Relaxed surfaces of V5Ge (P42/mmc)

Miller indices refer to the conventional cell with roughly a = 4.7 Å, c = 14.2 Å. A slab's termination, or an adsorbate's site, needn't be the most stable one. Unless it was free, the lattice is the bulk crystal's, which may come from another functional.

A (211) slab (20 Ge and 100 V atoms, net moment 11 μB), relaxed in r2SCAN:
120
Lattice="10.6013 0 0 -4.2405 14.3556 0 0 0 24.7022" pbc="T T F"
V 2.182 9.533 7.369
V -1.747 11.8 7.448
Ge 1.02 11.884 7.397
V 3.657 12.1 7.456
V 6.401 13.381 7.482
Ge 8.424 4.805 7.603
V 4.616 0.003 7.744
V 6.267 11.019 7.772
V 8.328 0.212 8.117
V 2.177 4.878 8.074
V -1.795 7.312 8.114
V 1.008 7.279 8.099
V 3.558 7.28 8.133
V 6.352 8.574 8.148
V 0.122 9.7 8.407
V 6.368 6.113 8.489
V 2.207 0.187 8.712
V 3.649 2.502 8.827
Ge 1.003 2.609 8.801
V 6.378 3.769 8.784
V 8.885 2.573 8.86
Ge 4.219 9.849 8.889
V -0.004 5.023 9.039
V 6.331 1.565 9.199
V -2.144 9.896 9.286
V 2.149 13.507 9.4
V -0.531 12.352 9.476
V 4.77 12.369 9.492
Ge 4.239 5.093 9.603
Ge -3.163 12.331 9.633
V 0.001 0.39 9.739
V 2.111 11.152 9.746
V -0.552 7.609 10.137
V 2.112 8.782 10.075
V 4.242 0.471 10.227
V 8.481 5.239 10.152
V 4.73 7.616 10.224
V 7.41 7.646 10.246
V 2.11 6.477 10.387
V 6.352 10.06 10.409
V 8.503 0.557 10.728
V 2.089 4.114 10.775
V -0.551 2.966 10.927
V 4.758 2.928 10.957
Ge 7.422 2.984 11.045
Ge -0.017 10.134 10.958
V 2.119 1.785 11.118
V 6.355 5.415 11.14
V -2.116 13.85 11.438
V 4.216 10.201 11.504
V 0.552 12.675 11.578
Ge 0.009 5.476 11.675
Ge 3.197 12.642 11.651
V 5.838 12.701 11.703
V -2.122 11.454 11.823
V 6.347 0.704 11.85
V 4.205 5.576 12.207
V -2.13 9.088 12.176
V 5.798 7.959 12.33
V 0 0.783 12.351
V 0.563 7.962 12.373
V 3.18 7.961 12.351
V 8.49 6.834 12.527
V 2.156 10.345 12.495
V 4.255 0.861 12.852
V 8.482 4.467 12.88
V 0.522 3.221 12.999
Ge 6.352 10.446 13.027
V 5.808 3.247 13.124
Ge 3.164 3.28 13.051
V 2.145 5.72 13.198
V 8.477 2.071 13.264
V 0.006 10.506 13.563
V 4.242 14.136 13.584
Ge 6.377 5.787 13.745
Ge -1.062 12.937 13.657
V 1.602 12.993 13.745
V -3.689 12.955 13.775
V 4.272 11.807 13.927
V 2.098 1.009 13.975
V 0.009 5.862 14.293
V 4.251 9.445 14.316
V 6.359 1.095 14.475
V -1.049 8.275 14.456
V 1.63 8.305 14.479
V 4.249 7.14 14.627
V 6.913 8.312 14.565
V -2.12 10.683 14.551
V -0.001 1.176 14.963
V 4.25 4.769 14.956
Ge 9.524 3.591 15.069
Ge 2.121 10.828 15.099
V 1.591 3.552 15.21
V 6.892 3.569 15.226
V 4.212 2.414 15.302
V 8.505 6.025 15.416
V 4.27 0.001 15.503
V 6.364 10.899 15.663
Ge 2.142 6.073 15.813
V -2.524 13.348 15.842
V -0.017 12.153 15.919
Ge 5.358 13.312 15.901
V 2.712 13.42 15.875
V 8.395 1.378 15.99
V -0.007 9.809 16.213
V 6.238 6.221 16.296
V 2.273 1.354 16.585
V 0.009 7.347 16.554
V -2.446 8.61 16.588
V 2.803 8.641 16.569
V 5.353 8.642 16.603
V 4.183 11.043 16.628
V 0.094 4.903 16.931
V 5.985 1.563 16.958
Ge -2.063 11.116 17.099
V -0.041 2.54 17.22
V 2.703 3.821 17.246
Ge 5.341 4.037 17.305
V 8.107 4.121 17.254
V 4.179 6.389 17.333

A (103) slab (16 Ge and 80 V atoms, net moment 21.3 μB), relaxed in r2SCAN with the first 36 atoms held:
96
Lattice="4.741 0 0 0 20.0968 0 0 0 28.7198" pbc="T T F"
Ge 2.371 3.339 12.282
Ge 0 6.674 12.268
V 2.371 10.031 12.275
Ge 0 13.387 12.282
Ge 2.371 16.723 12.268
V 0 20.079 12.275
V 0 4.168 13.112
V 0 10.851 13.096
V 2.371 12.495 13.099
V 0 17.582 13.128
V 2.371 19.256 13.096
V 2.371 5.855 13.158
V 1.162 1.625 13.92
V 3.579 1.625 13.92
V 1.208 8.353 13.949
V 3.533 8.353 13.949
V 1.162 15.081 13.979
V 3.579 15.081 13.979
V 2.371 10.851 14.741
V 2.371 4.211 14.8
V 0 5.855 14.803
V 0 12.538 14.787
V 2.371 17.547 14.803
V 0 19.221 14.771
Ge 0 3.319 15.617
V 2.371 6.675 15.624
Ge 0 10.032 15.631
Ge 2.371 13.367 15.617
V 0 16.724 15.624
Ge 2.371 20.08 15.631
V 0 7.495 16.446
V 2.371 9.14 16.449
V 2.371 15.901 16.446
V 0 0.812 16.462
V 2.371 2.5 16.508
V 0 14.226 16.478
V 1.154 1.673 7.455
V 3.587 1.673 7.455
V 2.371 4.2 8.065
V 0 5.636 8.177
V 0 12.467 8.153
V 0 19.122 8.177
V 2.371 11.238 8.278
V 0 3.373 8.942
Ge 2.371 6.707 8.895
Ge 0 10.015 8.934
V 2.371 13.517 8.897
Ge 0 16.643 8.959
Ge 2.371 20.028 8.955
V 0 14.172 9.742
V 2.371 16.076 9.718
V 0 0.812 9.76
V 2.371 2.518 9.755
V 0 7.479 9.759
V 2.371 9.257 9.786
V 1.18 4.996 10.582
V 3.561 4.996 10.582
V 1.203 11.719 10.631
V 3.538 11.719 10.631
V 1.155 18.407 10.653
V 3.586 18.407 10.653
V 2.371 14.25 11.325
V 0 2.461 11.443
V 2.371 7.571 11.39
V 0 9.196 11.423
V 0 15.873 11.428
V 2.371 0.814 11.467
V 1.195 5.001 17.299
V 3.546 5.001 17.299
V 1.182 11.706 17.309
V 3.559 11.706 17.309
V 1.167 18.372 17.273
V 3.574 18.372 17.273
V 0 2.51 18.142
V 2.371 7.469 18.089
V 0 9.216 18.12
V 2.371 0.825 18.172
V 2.371 14.16 18.16
V 0 15.87 18.156
V 2.371 3.347 18.943
Ge 0 20.055 18.941
Ge 0 6.704 18.99
Ge 2.371 9.975 18.97
V 0 13.291 18.991
Ge 2.371 16.738 18.957
V 2.371 5.68 19.729
V 0 11.046 19.734
V 2.371 12.444 19.813
V 0 17.586 19.833
V 0 4.223 19.927
V 2.371 19.213 19.887
V 1.138 1.739 20.466
V 3.604 1.739 20.466
V 1.211 14.953 20.45
V 3.53 14.953 20.45
V 2.371 3.784 21.452

A (105) slab (20 Ge and 100 V atoms, net moment 14.6 μB), relaxed in r2SCAN with the first 46 atoms held:
120
Lattice="4.741 0 0 0 27.6319 0 0 0 27.5357" pbc="T T F"
V 2.371 11.561 11.487
V 0 18.481 11.554
V 1.162 15.85 11.773
V 3.579 15.85 11.773
V 0 13.187 11.941
V 2.371 20.114 11.929
Ge 0 10.55 12.152
Ge 2.371 24.366 12.152
V 0 7.892 12.327
V 2.371 1.037 12.37
V 1.208 5.262 12.55
V 3.533 5.262 12.55
V 2.371 9.487 12.729
V 0 2.632 12.772
Ge 2.371 13.79 12.947
Ge 0 27.605 12.947
V 2.371 18.041 13.171
V 0 24.969 13.159
V 1.162 22.306 13.326
V 3.579 22.306 13.326
V 0 19.674 13.545
V 2.371 26.595 13.613
V 2.371 3.228 13.768
V 0 17.044 13.768
V 2.371 7.493 13.923
V 0 14.414 13.99
V 1.162 11.782 14.21
V 3.579 11.782 14.21
V 0 9.119 14.377
V 2.371 16.047 14.365
Ge 0 6.483 14.588
Ge 2.371 20.299 14.588
V 0 3.824 14.764
V 2.371 24.601 14.807
V 1.208 1.194 14.986
V 3.533 1.194 14.986
V 2.371 5.419 15.165
V 0 26.196 15.208
Ge 2.371 9.722 15.384
Ge 0 23.538 15.384
V 2.371 13.974 15.607
V 0 20.902 15.595
V 1.162 18.239 15.762
V 3.579 18.239 15.762
V 0 15.607 15.982
V 2.371 22.528 16.049
Ge 2.371 4.752 7.393
V 2.371 9.368 7.746
V 0 10.604 7.924
Ge 0 8.014 8.072
V 0 5.275 8.23
V 2.371 26.266 8.263
V 1.079 2.834 8.58
V 3.662 2.834 8.58
V 0 0.069 8.693
V 2.371 7.064 8.7
V 2.371 11.442 8.892
V 0 25.2 8.882
V 0 22.377 9.038
V 2.371 15.645 9.182
V 0 17.173 9.511
V 1.133 19.906 9.488
V 3.608 19.906 9.488
V 2.371 24.302 9.541
Ge 2.371 0.82 9.719
Ge 0 14.567 9.664
V 2.371 5.102 9.935
V 0 11.904 9.905
V 1.198 9.301 10.136
V 3.544 9.301 10.136
V 0 6.677 10.294
V 2.371 13.649 10.382
Ge 2.371 17.842 10.533
Ge 0 4.066 10.579
V 2.371 22.12 10.623
V 0 1.411 10.712
V 1.167 26.395 10.901
V 3.574 26.395 10.901
V 0 23.763 11.003
V 2.371 3.017 11.172
V 2.371 7.282 11.332
V 0 21.154 11.357
V 0 12.946 16.179
V 2.371 26.798 16.203
V 2.371 3.443 16.364
V 0 10.336 16.526
V 1.165 7.699 16.636
V 3.576 7.699 16.636
V 0 5.046 16.825
V 2.371 11.978 16.914
Ge 0 2.39 16.957
Ge 2.371 16.245 16.99
V 2.371 20.475 17.236
V 0 27.413 17.252
V 1.194 24.797 17.433
V 3.547 24.797 17.433
V 2.371 1.354 17.598
V 0 22.145 17.658
Ge 2.371 5.641 17.818
Ge 0 19.438 17.793
V 2.371 9.802 17.988
V 0 16.813 18.045
V 1.091 14.202 18.093
V 3.65 14.202 18.093
V 0 11.73 18.502
V 2.371 18.381 18.484
V 0 8.908 18.647
V 2.371 22.786 18.644
V 0 6.395 18.845
V 2.371 27.022 18.843
V 1.078 3.623 18.955
V 3.663 3.623 18.955
V 0 1.181 19.304
V 2.371 7.832 19.27
Ge 0 26.059 19.496
V 1.18 20.8 19.676
V 3.562 20.8 19.676
V 0 23.399 19.67
V 2.371 24.81 19.921
Ge 2.371 1.708 20.143

A (112) slab (16 Ge and 80 V atoms, net moment 6.4 μB), relaxed in r2SCAN with the first 36 atoms held:
96
Lattice="6.7048 0 0 0 15.7016 0 0 0 26.1631" pbc="T T F"
V 0.855 2.521 10.835
V 2.498 10.371 10.835
V 5.85 7.455 11.275
V 4.207 15.306 11.275
Ge 5.029 2.123 11.556
V 3.352 6.037 11.55
Ge 5.029 9.974 11.556
V 0 13.888 11.55
V 5.883 4.637 11.798
V 4.174 12.488 11.798
V 2.498 1.819 12.321
V 0.855 9.67 12.321
V 0 0.347 12.57
V 1.676 4.272 12.57
V 3.352 8.197 12.57
V 1.676 12.123 12.57
V 0.855 6.725 12.82
V 2.498 14.576 12.82
V 4.174 3.907 13.343
V 5.883 11.758 13.343
V 0 2.507 13.591
Ge 5.029 6.421 13.585
V 3.352 10.358 13.591
Ge 5.029 14.271 13.585
V 4.207 1.089 13.866
V 5.85 8.94 13.866
V 2.498 6.023 14.306
V 0.855 13.874 14.306
Ge 1.676 0.692 14.587
V 0 4.606 14.582
Ge 1.676 8.543 14.587
V 3.352 12.456 14.582
V 2.53 3.205 14.83
V 0.822 11.056 14.83
V 5.85 0.387 15.352
V 4.207 8.238 15.352
V 4.35 6.885 7.352
V 5.708 14.736 7.352
Ge 5.039 1.496 7.592
V 6.689 5.251 7.641
Ge 5.018 9.347 7.592
V 3.368 13.101 7.641
V 4.11 4.07 7.856
V 5.947 11.921 7.856
V 0.944 1.012 8.236
V 2.408 8.863 8.236
Ge 1.679 3.537 8.598
V 6.692 7.446 8.558
Ge 1.674 11.387 8.598
V 3.365 15.297 8.558
V 2.531 6.126 8.756
V 0.822 13.977 8.756
V 5.812 3.237 9.289
V 4.246 11.088 9.289
V 5.013 5.726 9.523
V 5.044 13.577 9.523
V 3.362 1.742 9.561
V 6.695 9.593 9.561
V 5.937 0.334 9.78
V 4.121 8.185 9.78
V 0.841 5.351 10.307
V 2.511 13.202 10.307
V 3.367 3.934 10.553
Ge 1.665 7.848 10.589
V 6.691 11.785 10.553
Ge 1.687 15.699 10.589
V 5.041 2.832 15.622
V 0.002 6.782 15.602
V 5.016 10.682 15.622
V 3.351 14.633 15.602
V 4.179 5.305 15.865
V 5.878 13.156 15.865
V 0.808 2.449 16.456
Ge 1.648 4.98 16.52
V 2.545 10.3 16.456
Ge 1.704 12.831 16.52
V 3.333 1.108 16.632
V 0.02 8.959 16.632
V 2.428 7.496 16.945
V 0.925 15.347 16.945
V 5.896 4.585 17.343
V 4.161 12.436 17.343
V 3.299 3.288 17.529
V 0.054 11.139 17.529
Ge 4.995 7.156 17.562
Ge 5.062 15.006 17.562
V 5.669 1.819 17.964
V 4.388 9.67 17.964
V 0.628 6.512 18.356
V 2.724 14.362 18.356
V 3.191 5.535 18.535
V 0.162 13.386 18.535
V 1.714 1.319 18.589
V 1.638 9.17 18.589
V 0.919 3.823 18.741
V 2.434 11.674 18.741

A (115) slab (20 Ge and 100 V atoms), relaxed in r2SCAN with the first 47 atoms held:
120
Lattice="6.7048 0 0 3.3524 21.9671 0 0 0 25.6702" pbc="T T F"
V 5.85 7.469 10.828
V 5.85 18.478 10.806
V 6.705 13.015 10.866
Ge 1.676 10.95 11.022
V 4.174 3.433 11.2
V 3.352 8.913 11.21
V 4.174 14.392 11.22
Ge 1.676 6.875 11.398
V 6.705 4.811 11.554
V 5.85 10.357 11.592
V 9.203 21.315 11.614
V 1.676 2.782 11.752
V 3.352 0.752 11.95
V 4.207 6.215 11.89
V 7.559 17.174 11.911
Ge 5.029 20.655 12.105
V 5.883 2.13 12.304
V 2.53 13.138 12.283
V 3.352 18.617 12.293
Ge 5.029 16.58 12.481
V 6.705 14.515 12.637
V 7.559 9.052 12.697
V 7.559 20.061 12.676
V 5.029 12.486 12.835
V 2.498 4.911 12.995
V 3.352 10.457 13.033
V 2.498 15.92 12.973
Ge 5.029 8.392 13.189
V 0.822 0.875 13.366
V 6.705 6.355 13.377
V 7.527 11.834 13.387
Ge 5.029 4.317 13.565
V 3.352 2.253 13.721
V 2.498 7.799 13.759
V 5.85 18.757 13.78
V 5.029 0.223 13.918
V 0.855 3.657 14.057
V 4.207 14.616 14.078
V 3.352 20.161 14.116
Ge 8.381 18.097 14.272
V 5.883 10.58 14.45
V 6.705 16.059 14.46
V 5.883 21.539 14.471
Ge 8.381 14.022 14.648
V 3.352 11.957 14.804
V 4.207 17.503 14.842
V 4.207 6.494 14.864
V 6.042 4.693 7.342
V 1.682 7.838 7.52
V 3.411 5.591 7.633
V 3.993 0.549 7.721
Ge 1.709 3.697 7.794
V 6.595 1.65 7.947
V 5.563 7.308 7.991
V 9.45 18.422 8.037
Ge 4.926 21.591 8.117
V 4.286 3.185 8.406
V 7.293 14.506 8.387
V 6.679 19.52 8.358
V 5.175 17.364 8.492
V 3.291 15.419 8.653
V 9.127 21.123 8.74
V 2.717 10.212 8.76
Ge 4.957 13.42 8.876
V 7.522 6.036 9.018
V 6.795 11.421 8.991
V 7.691 17.038 9.109
V 3.322 7.342 9.345
Ge 5.094 9.433 9.31
V 2.519 1.883 9.461
V 2.407 12.931 9.472
V 5.044 5.333 9.577
V 7.627 8.796 9.676
V 4.179 19.738 9.746
V 6.706 3.273 9.756
Ge 5.027 1.261 10.013
V 2.525 4.699 10.135
V 6.715 21.155 10.062
V 5.864 15.691 10.171
V 3.374 17.065 10.399
Ge 8.394 19.16 10.367
V 0.836 0.661 10.482
V 4.175 11.597 10.546
V 8.382 15.051 10.629
V 1.678 9.92 15.042
V 5.889 13.372 15.126
V 5.867 2.344 15.19
Ge 1.663 5.814 15.3
V 6.683 7.91 15.269
V 4.195 9.28 15.504
V 7.562 20.268 15.543
V 3.343 3.818 15.607
Ge 1.681 1.745 15.657
V 5.88 5.237 15.92
V 9.147 16.189 15.935
V 3.369 21.689 15.926
V 5.042 19.624 16.09
V 4.195 1.119 16.212
V 7.658 12.051 16.207
V 6.751 17.613 16.294
Ge 4.99 15.518 16.387
V 2.365 7.934 16.56
V 9.241 18.957 16.634
V 3.289 13.53 16.653
Ge 5.098 11.545 16.792
V 0.932 3.856 16.93
V 7.438 14.789 16.939
V 6.765 9.552 17.017
V 4.88 7.608 17.18
V 3.374 5.452 17.31
V 2.765 10.457 17.281
V 5.797 21.787 17.264
Ge 5.127 3.396 17.556
V 7.31 6.553 17.625
V 4.363 17.688 17.625
V 6.804 1.379 17.717
Ge 8.345 21.283 17.89
V 2.713 2.462 17.955
V 6.675 19.309 17.995
V 4.049 20.393 18.242

A (103) slab (16 Ge and 80 V atoms, net moment 28.4 μB), relaxed in r2SCAN with the first 30 atoms held:
96
Lattice="4.741 0 0 0 20.0968 0 0 0 27.9284" pbc="T T F"
Ge 2.371 3.339 12.282
Ge 0 6.674 12.268
V 2.371 10.031 12.275
Ge 0 13.387 12.282
Ge 2.371 16.723 12.268
V 0 20.079 12.275
V 0 4.168 13.112
V 0 10.851 13.096
V 2.371 12.495 13.099
V 0 17.582 13.128
V 2.371 19.256 13.096
V 2.371 5.855 13.158
V 1.162 1.625 13.92
V 3.579 1.625 13.92
V 1.208 8.353 13.949
V 3.533 8.353 13.949
V 1.162 15.081 13.979
V 3.579 15.081 13.979
V 2.371 10.851 14.741
V 2.371 4.211 14.8
V 0 5.855 14.803
V 0 12.538 14.787
V 2.371 17.547 14.803
V 0 19.221 14.771
Ge 0 3.319 15.617
V 2.371 6.675 15.624
Ge 0 10.032 15.631
Ge 2.371 13.367 15.617
V 0 16.724 15.624
Ge 2.371 20.08 15.631
V 1.198 1.724 7.448
V 3.543 1.724 7.448
V 2.371 4.242 8.078
V 2.371 17.69 8.13
V 0 19.178 8.111
V 0 5.657 8.155
V 0 12.444 8.154
V 2.371 11.216 8.279
V 2.371 13.459 8.847
V 0 3.409 8.91
Ge 2.371 6.727 8.899
Ge 0 9.998 8.933
Ge 0 16.666 8.862
Ge 2.371 -0.001 8.979
V 2.371 2.552 9.739
V 0 0.834 9.755
V 0 7.48 9.764
V 2.371 9.259 9.786
V 0 14.145 9.766
V 2.371 15.972 9.795
V 1.182 5.004 10.582
V 3.559 5.004 10.582
V 1.201 11.708 10.628
V 3.54 11.708 10.628
V 1.163 18.411 10.619
V 3.578 18.411 10.619
V 2.371 14.219 11.319
V 0 2.474 11.422
V 2.371 7.571 11.395
V 0 9.196 11.426
V 0 15.888 11.386
V 2.371 0.819 11.469
V 0 0.812 16.445
V 2.371 15.881 16.439
V 2.371 2.504 16.495
V 0 7.517 16.478
V 2.371 9.138 16.502
V 0 14.228 16.476
V 1.196 5.015 17.289
V 3.545 5.015 17.289
V 1.182 11.704 17.319
V 3.559 11.704 17.319
V 1.166 18.369 17.277
V 3.575 18.369 17.277
V 2.371 7.458 18.114
V 0 9.228 18.139
V 0 15.87 18.144
V 2.371 0.799 18.152
V 0 2.524 18.15
V 2.371 14.156 18.165
Ge 2.371 16.732 18.948
Ge 0 20.054 18.931
V 2.371 3.371 18.969
Ge 0 6.708 18.996
Ge 2.371 9.982 19.003
V 0 13.298 18.991
V 2.371 5.622 19.713
V 0 11.049 19.744
V 0 4.214 19.812
V 2.371 12.458 19.824
V 0 17.593 19.798
V 2.371 19.205 19.815
V 1.172 1.708 20.446
V 3.569 1.708 20.446
V 1.202 14.967 20.453
V 3.539 14.967 20.453

A (201) slab (20 Ge and 100 V atoms, net moment 21.4 μB), relaxed in r2SCAN with the first 49 atoms held:
120
Lattice="4.741 0 0 0 28.7893 0 0 0 27.7796" pbc="T T F"
Ge 0 15.177 11.538
V 0 1.94 11.732
Ge 2.371 3.097 11.925
V 1.162 17.542 11.933
V 3.579 17.542 11.933
V 2.371 24.743 11.91
V 2.371 10.341 11.956
V 0 4.296 12.125
V 0 19.835 12.316
V 0 6.585 12.507
V 2.371 0.54 12.676
Ge 2.371 7.784 12.707
V 2.371 14.927 12.722
V 1.162 22.128 12.699
V 3.579 22.128 12.699
V 0 8.942 12.901
Ge 0 24.494 13.094
V 0 11.298 13.294
V 2.371 5.242 13.508
V 2.371 12.443 13.485
V 2.371 19.644 13.463
V 1.208 26.837 13.485
V 3.533 26.837 13.485
V 0 13.587 13.676
Ge 0 0.392 13.876
V 0 15.944 14.07
V 2.371 9.958 14.248
V 1.162 2.757 14.271
V 3.579 2.757 14.271
Ge 2.371 17.101 14.263
V 2.371 24.345 14.294
V 0 18.3 14.463
V 0 5.05 14.654
V 0 20.59 14.845
V 1.162 7.343 15.037
V 3.579 7.343 15.037
V 2.371 14.544 15.014
Ge 2.371 21.789 15.046
V 2.371 0.142 15.06
V 0 22.946 15.239
Ge 0 9.709 15.432
V 0 25.302 15.632
V 2.371 4.859 15.801
V 1.208 12.052 15.823
V 3.533 12.052 15.823
V 2.371 19.246 15.846
V 2.371 26.447 15.823
V 0 27.592 16.014
Ge 0 14.396 16.215
V 2.371 11.181 7.258
V 0 7.316 8.047
Ge 2.371 8.565 7.951
V 2.371 15.64 7.998
V 0 9.704 8.339
V 2.371 6.023 8.747
V 0 11.992 8.692
V 2.371 13.226 8.722
V 0 14.402 9.056
Ge 0 1.225 9.267
V 0 16.638 9.439
V 2.371 10.712 9.514
Ge 2.371 17.903 9.506
V 2.371 25.193 9.604
V 1.206 3.494 9.674
V 3.535 3.494 9.674
V 0 5.817 9.943
V 0 18.959 9.922
V 2.371 1.084 10.253
V 1.181 8.132 10.349
V 3.56 8.132 10.349
V 2.371 15.355 10.286
V 0 21.439 10.335
Ge 2.371 22.58 10.293
V 0 23.789 10.626
Ge 0 10.481 10.804
V 2.371 20.06 10.99
V 0 26.022 11.037
V 2.371 5.642 11.075
V 1.206 12.833 11.128
V 3.535 12.833 11.128
V 2.371 27.26 11.087
V 0 28.385 11.301
V 0 1.15 16.418
Ge 2.371 2.306 16.563
V 2.371 9.552 16.629
V 1.176 16.765 16.616
V 3.565 16.765 16.616
V 2.371 23.944 16.733
V 0 3.495 16.789
V 0 19.095 17.016
V 0 5.799 17.174
Ge 2.371 7.002 17.343
V 1.202 21.383 17.291
V 3.539 21.383 17.291
V 2.371 14.218 17.439
V 2.371 28.519 17.507
V 0 8.131 17.565
Ge 0 23.692 17.785
V 0 10.463 17.974
V 1.108 26.078 17.991
V 3.633 26.078 17.991
V 2.371 11.668 18.117
V 2.371 4.43 18.233
V 2.371 18.897 18.201
V 0 12.887 18.384
Ge 0 28.39 18.582
V 0 15.23 18.679
V 1.154 1.95 18.832
V 3.587 1.95 18.832
V 0 17.672 18.903
Ge 2.371 16.359 19.001
V 2.371 9.092 19.071
V 0 4.252 19.308
V 1.152 6.575 19.598
V 3.589 6.575 19.598
V 2.371 13.709 19.749
Ge 0 8.852 20.155
V 1.146 11.193 20.216
V 3.595 11.193 20.216
V 2.371 4.056 20.496

A (203) slab (20 Ge and 100 V atoms, net moment 25.9 μB), relaxed in r2SCAN with the first 33 atoms held:
120
Lattice="4.741 0 0 0 31.7591 0 0 0 25.1532" pbc="T T F"
V 0 3.186 10.995
V 0 13.732 10.975
V 0 24.339 10.985
Ge 0 9.509 11.51
V 0 20.104 11.515
Ge 0 30.699 11.519
V 0 5.262 12.034
V 0 15.868 12.045
V 0 26.475 12.055
V 2.371 14.253 12.535
V 1.162 1.084 12.593
V 3.579 1.084 12.593
V 2.371 3.683 12.595
Ge 2.371 6.349 12.579
V 2.371 9.013 12.614
V 1.208 11.633 12.574
V 3.533 11.633 12.574
Ge 2.371 16.918 12.57
V 2.371 19.583 12.554
V 1.162 22.182 12.556
V 3.579 22.182 12.556
V 2.371 24.914 12.572
V 2.371 27.513 12.574
V 2.371 30.112 12.577
V 0 7.398 13.104
V 0 18.004 13.114
V 0 28.55 13.094
V 0 3.163 13.634
Ge 0 13.758 13.639
Ge 0 24.327 13.63
V 0 9.534 14.174
V 0 20.08 14.154
V 0 30.686 14.164
Ge 0 1.105 7.384
V 0 28.498 7.823
V 0 17.953 7.942
V 0 7.221 7.967
Ge 2.371 8.469 8.225
Ge 2.371 19.099 8.22
V 2.371 0.712 8.269
V 2.371 5.807 8.265
V 2.371 11.149 8.311
V 2.371 16.442 8.292
V 2.371 21.882 8.32
V 2.371 29.715 8.317
V 1.235 3.154 8.439
V 3.506 3.154 8.439
V 2.371 27.164 8.369
V 1.143 13.727 8.544
V 3.598 13.727 8.544
V 1.249 24.375 8.486
V 3.492 24.375 8.486
V 0 30.671 8.827
V 0 9.42 8.916
V 0 20.137 8.913
V 0 5.276 9.351
Ge 0 15.881 9.434
Ge 0 26.474 9.434
V 0 11.553 9.853
V 0 22.217 9.881
V 0 1.05 9.964
V 2.371 31.214 10.342
V 2.371 4.772 10.399
V 1.177 7.368 10.416
V 3.564 7.368 10.416
V 2.371 10.022 10.388
V 2.371 12.633 10.45
V 2.371 15.327 10.421
V 2.371 20.651 10.409
V 2.371 25.961 10.448
Ge 2.371 2.095 10.515
V 1.169 18.045 10.461
V 3.572 18.045 10.461
Ge 2.371 23.273 10.538
V 1.205 28.592 10.45
V 3.536 28.592 10.45
Ge 2.371 0.006 14.627
Ge 2.371 21.172 14.633
V 2.371 2.623 14.719
V 1.17 5.227 14.699
V 3.571 5.227 14.699
V 2.371 7.947 14.71
V 2.371 10.618 14.695
V 1.177 15.897 14.729
V 3.564 15.897 14.729
V 2.371 18.493 14.746
V 1.204 26.431 14.695
V 3.537 26.431 14.695
V 2.371 29.078 14.705
V 2.371 13.241 14.759
V 2.371 23.811 14.807
V 0 22.216 15.184
V 0 1.081 15.292
V 0 11.711 15.302
Ge 0 7.371 15.726
Ge 0 28.54 15.717
V 0 17.988 15.799
V 0 13.84 16.233
V 0 3.187 16.276
V 0 24.354 16.323
V 1.144 9.536 16.61
V 3.597 9.536 16.61
V 1.236 20.107 16.707
V 3.505 20.107 16.707
V 1.184 30.678 16.655
V 3.557 30.678 16.655
V 2.371 1.487 16.796
V 2.371 12.103 16.831
V 2.371 25.298 16.829
V 2.371 27.838 16.788
Ge 2.371 4.168 16.918
V 2.371 6.807 16.866
Ge 2.371 14.794 16.916
V 2.371 17.454 16.878
V 2.371 22.55 16.883
V 0 5.29 17.222
V 0 16.049 17.182
V 0 26.505 17.33
Ge 0 22.155 17.764
V 0 1.002 17.85

A (106) slab (20 Ge and 100 V atoms, net moment 6.1 μB), relaxed in r2SCAN with the first 48 atoms held:
120
Lattice="4.741 0 0 0 31.7927 0 0 0 24.6735" pbc="T T F"
V 0 3.689 10.444
V 1.162 6.33 10.427
V 3.579 6.33 10.427
V 0 19.585 10.444
V 0 1.049 10.465
V 0 8.997 10.465
Ge 0 11.643 10.456
V 0 14.306 10.485
V 1.208 16.946 10.465
V 3.533 16.946 10.465
Ge 0 22.249 10.473
V 0 24.894 10.465
V 1.162 27.562 10.502
V 3.579 27.562 10.502
V 0 30.203 10.485
V 2.371 0.009 10.984
V 2.371 10.584 11.042
V 2.371 21.144 10.967
Ge 2.371 4.231 11.532
V 2.371 14.825 11.523
Ge 2.371 25.418 11.515
V 2.371 19.065 12.005
V 2.371 8.505 12.079
V 2.371 29.64 12.063
V 1.162 2.088 12.545
V 3.579 2.088 12.545
V 0 4.756 12.582
Ge 0 7.401 12.573
V 0 10.064 12.602
V 1.208 12.704 12.582
V 3.533 12.704 12.582
V 0 15.343 12.562
Ge 0 18.007 12.591
V 0 20.652 12.582
V 1.162 23.32 12.619
V 3.579 23.32 12.619
V 0 25.961 12.602
V 0 28.6 12.582
V 0 31.239 12.562
V 2.371 16.902 13.084
V 2.371 27.56 13.101
V 2.371 6.342 13.159
V 2.371 10.583 13.641
Ge 2.371 21.176 13.632
Ge 2.371 31.782 13.649
V 2.371 14.823 14.122
V 2.371 4.263 14.197
V 2.371 25.398 14.18
V 2.371 23.286 7.283
Ge 2.371 2.09 7.399
Ge 2.371 12.597 7.399
V 2.371 6.428 7.885
V 2.371 27.549 7.925
V 2.371 17.115 8.033
V 0 2.506 8.282
V 0 5.258 8.294
V 0 7.825 8.299
V 0 13.075 8.273
Ge 0 15.818 8.329
V 0 18.506 8.276
V 0 23.794 8.344
Ge 0 26.453 8.273
V 0 29.054 8.337
V 1.076 10.582 8.399
V 3.665 10.582 8.399
V 1.19 0.05 8.482
V 3.551 0.05 8.482
V 1.135 21.165 8.45
V 3.606 21.165 8.45
V 2.371 4.263 8.889
V 2.371 14.799 8.88
V 2.371 25.459 8.897
Ge 2.371 8.496 9.436
V 2.371 19.095 9.388
Ge 2.371 29.666 9.408
V 2.371 23.319 9.826
V 2.371 2.129 9.991
V 2.371 12.758 9.965
Ge 0 3.15 14.626
Ge 0 13.736 14.624
V 0 0.527 14.748
V 0 5.831 14.739
V 1.204 8.463 14.71
V 3.538 8.463 14.71
V 0 11.109 14.732
V 0 16.416 14.724
V 1.166 19.071 14.717
V 3.575 19.071 14.717
V 0 24.337 14.674
V 0 27.033 14.684
V 1.154 29.675 14.692
V 3.587 29.675 14.692
V 0 21.699 14.815
V 2.371 2.092 15.336
V 2.371 12.679 15.274
V 2.371 23.302 15.319
Ge 2.371 16.942 15.725
Ge 2.371 27.572 15.736
V 2.371 6.324 15.779
V 2.371 10.58 16.221
V 2.371 21.054 16.239
V 2.371 31.746 16.26
V 1.136 25.434 16.626
V 3.605 25.434 16.626
V 1.138 4.224 16.686
V 3.603 4.224 16.686
V 1.122 14.836 16.67
V 3.619 14.836 16.67
V 0 1.703 16.818
V 0 12.322 16.837
V 0 17.594 16.8
V 0 20.106 16.823
V 0 28.15 16.803
V 0 6.889 16.885
Ge 0 9.551 16.899
V 0 22.937 16.88
Ge 0 30.77 16.925
V 2.371 8.312 17.137
V 2.371 29.679 17.233
V 2.371 19.007 17.345
